Relaxed structures: Fm-3m PbTe(100) on R-3m ScAlCO(01-12)

3 cells of PbTe(100) on 2 of ScAlCO(01-12), with [001] along [2-1-10]; the film is strained by +4.4% and +0.4% in the plane and −0.2% along its normal. The learned potential PET-MAD placed the film on the substrate, for up to three pairs of terminations. DFT then relaxed up to 6 Å on each side of the interface, with the rest of the substrate held and the rest of the film rigid, and the same atoms of each slab alone.

The strained slab of Fm-3m PbTe(100) alone (21 Pb and 21 Te atoms), relaxed in r2SCAN+rVV10:
42
Lattice="-6.5369 0 0 -3.2685 -10.1924 0 0 0 33.6" pbc="T T F"
Te -9.102 -8.889 7.054
Te -5.838 -5.49 7.051
Te -2.58 -2.096 7.051
Pb -5.834 -8.595 7.183
Pb -2.57 -5.195 7.179
Pb -5.849 -1.795 7.18
Te -5.835 -8.882 10.232
Pb -9.102 -8.749 10.168
Te -2.565 -5.486 10.23
Pb -5.832 -5.352 10.168
Te -5.831 -2.087 10.229
Pb -2.561 -1.955 10.167
Te -9.106 -8.755 13.55
Pb -5.837 -8.755 13.55
Te -5.837 -5.357 13.55
Pb -2.569 -5.357 13.55
Pb -5.837 -1.959 13.55
Te -2.569 -1.959 13.55
Pb -9.106 -8.755 16.797
Te -5.837 -8.755 16.797
Pb -5.837 -5.357 16.797
Te -2.569 -5.357 16.797
Te -5.837 -1.959 16.797
Pb -2.569 -1.959 16.797
Te -9.106 -8.755 20.044
Pb -5.837 -8.755 20.044
Te -5.837 -5.357 20.044
Pb -2.569 -5.357 20.044
Pb -5.837 -1.959 20.044
Te -2.569 -1.959 20.044
Pb -9.101 -8.772 23.435
Te -5.83 -8.841 23.371
Pb -5.832 -5.374 23.435
Te -2.561 -5.444 23.371
Te -5.83 -2.046 23.371
Pb -2.564 -1.977 23.435
Pb -5.845 -8.577 26.422
Pb -2.577 -5.18 26.422
Pb -5.845 -1.782 26.422
Te -9.102 -8.874 26.549
Te -5.833 -5.476 26.549
Te -2.565 -2.079 26.549
